Relaxed surfaces of Pr5Si3 (I4/mcm)

Miller indices refer to the conventional cell with roughly a = 7.9 Å, c = 14.0 Å. A slab's termination, or an adsorbate's site, needn't be the most stable one. Unless it was free, the lattice is the bulk crystal's, which may come from another functional.

A (102) slab with H added as an adsorbate (1 H, 40 Pr and 24 Si atoms, net moment 1.6 μB), relaxed in RPBE with the first 32 atoms held:
65
Lattice="7.9357 0 0 0 21.3587 0 0 0 24.7427" pbc="T T F"
Pr 2.556 2.132 6.568
Si 2.971 5.258 6.624
Pr 5.38 12.812 6.568
Si 4.965 15.937 6.624
Pr 7.93 4.634 6.773
Pr 0.006 15.313 6.773
Pr 1.491 7.851 7.012
Pr 6.445 18.531 7.012
Pr 6.47 1.32 7.353
Pr 1.466 11.999 7.353
Si 3.934 10.086 7.453
Si 4.002 20.765 7.453
Pr 5.227 7.12 7.597
Pr 2.708 17.799 7.597
Si 4.819 4.015 7.736
Si 3.117 14.694 7.736
Si 0.845 2.51 9.069
Si 7.09 13.189 9.069
Pr 6.603 10.024 9.233
Pr 1.332 20.704 9.233
Pr 2.49 5.061 9.61
Si 7.893 7.066 9.614
Pr 5.445 15.741 9.61
Si 0.043 17.745 9.614
Pr 3.938 1.679 9.682
Pr 3.998 12.359 9.682
Pr 2.555 9.159 10.036
Pr 5.381 19.839 10.036
Pr 6.471 4.251 10.314
Pr 1.465 14.931 10.314
Si 6.989 1.181 10.371
Si 0.947 11.86 10.371
Pr 5.438 7.144 11.925
Si 4.915 10.215 11.874
Pr 2.493 17.829 11.913
Si 3.016 20.895 11.882
Pr 1.412 2.25 12.203
Pr 6.518 12.922 12.201
Si 4.011 4.335 12.644
Pr 1.475 6.326 12.631
Pr 0.03 9.717 12.567
Pr 6.469 17.005 12.627
Pr 7.901 20.402 12.566
Si 3.926 15.031 12.667
Pr 5.3 1.375 13.002
Pr 2.644 12.05 13.016
Si 4.824 19.572 13.143
Si 3.12 8.884 13.174
Si 7.086 7.372 14.516
Si 0.844 18.072 14.525
Pr 6.694 4.25 14.639
Pr 1.215 14.94 14.598
Si 0.06 1.265 14.779
Si 7.89 11.97 14.789
Pr 5.428 10.064 14.901
Pr 2.556 20.714 14.946
Pr 2.452 3.527 15.236
Pr 5.525 14.189 15.252
Pr 3.979 6.739 15.427
Pr 3.942 17.398 15.373
Si 0.996 6.126 15.622
Si 6.944 16.804 15.623
Pr 1.411 9.251 15.679
Pr 6.46 19.925 15.684
H 4.168 19.551 16.413

A (102) slab (40 Pr and 24 Si atoms, net moment 3.4 μB), relaxed in RPBE with the first 32 atoms held:
64
Lattice="7.9357 0 0 0 21.3587 0 0 0 24.7427" pbc="T T F"
Pr 2.556 2.132 6.568
Si 2.971 5.258 6.624
Pr 5.38 12.812 6.568
Si 4.965 15.937 6.624
Pr 7.93 4.634 6.773
Pr 0.006 15.313 6.773
Pr 1.491 7.851 7.012
Pr 6.445 18.531 7.012
Pr 6.47 1.32 7.353
Pr 1.466 11.999 7.353
Si 3.934 10.086 7.453
Si 4.002 20.765 7.453
Pr 5.227 7.12 7.597
Pr 2.708 17.799 7.597
Si 4.819 4.015 7.736
Si 3.117 14.694 7.736
Si 0.845 2.51 9.069
Si 7.09 13.189 9.069
Pr 6.603 10.024 9.233
Pr 1.332 20.704 9.233
Pr 2.49 5.061 9.61
Si 7.893 7.066 9.614
Pr 5.445 15.741 9.61
Si 0.043 17.745 9.614
Pr 3.938 1.679 9.682
Pr 3.998 12.359 9.682
Pr 2.555 9.159 10.036
Pr 5.381 19.839 10.036
Pr 6.471 4.251 10.314
Pr 1.465 14.931 10.314
Si 6.989 1.181 10.371
Si 0.947 11.86 10.371
Pr 5.438 7.154 11.924
Si 4.92 10.219 11.876
Pr 2.506 17.834 11.923
Si 3.015 20.902 11.873
Pr 1.413 2.245 12.205
Pr 6.521 12.918 12.204
Pr 1.473 6.338 12.628
Pr 0.033 9.722 12.566
Pr 6.46 17.011 12.621
Pr 7.906 20.393 12.562
Si 4.015 4.352 12.655
Si 3.921 15.028 12.663
Pr 5.298 1.369 13.012
Pr 2.637 12.05 13.008
Si 3.125 8.89 13.176
Si 4.815 19.568 13.175
Si 7.088 7.382 14.518
Si 0.85 18.056 14.509
Pr 6.679 4.267 14.625
Pr 1.261 14.938 14.63
Si 0.034 1.301 14.787
Si 7.901 11.977 14.787
Pr 5.431 10.071 14.903
Pr 2.508 20.754 14.895
Pr 2.452 3.535 15.237
Pr 5.489 14.204 15.239
Pr 3.972 6.73 15.424
Pr 3.966 17.409 15.409
Si 0.995 6.127 15.614
Si 6.947 16.802 15.609
Pr 1.417 9.254 15.678
Pr 6.526 19.93 15.673
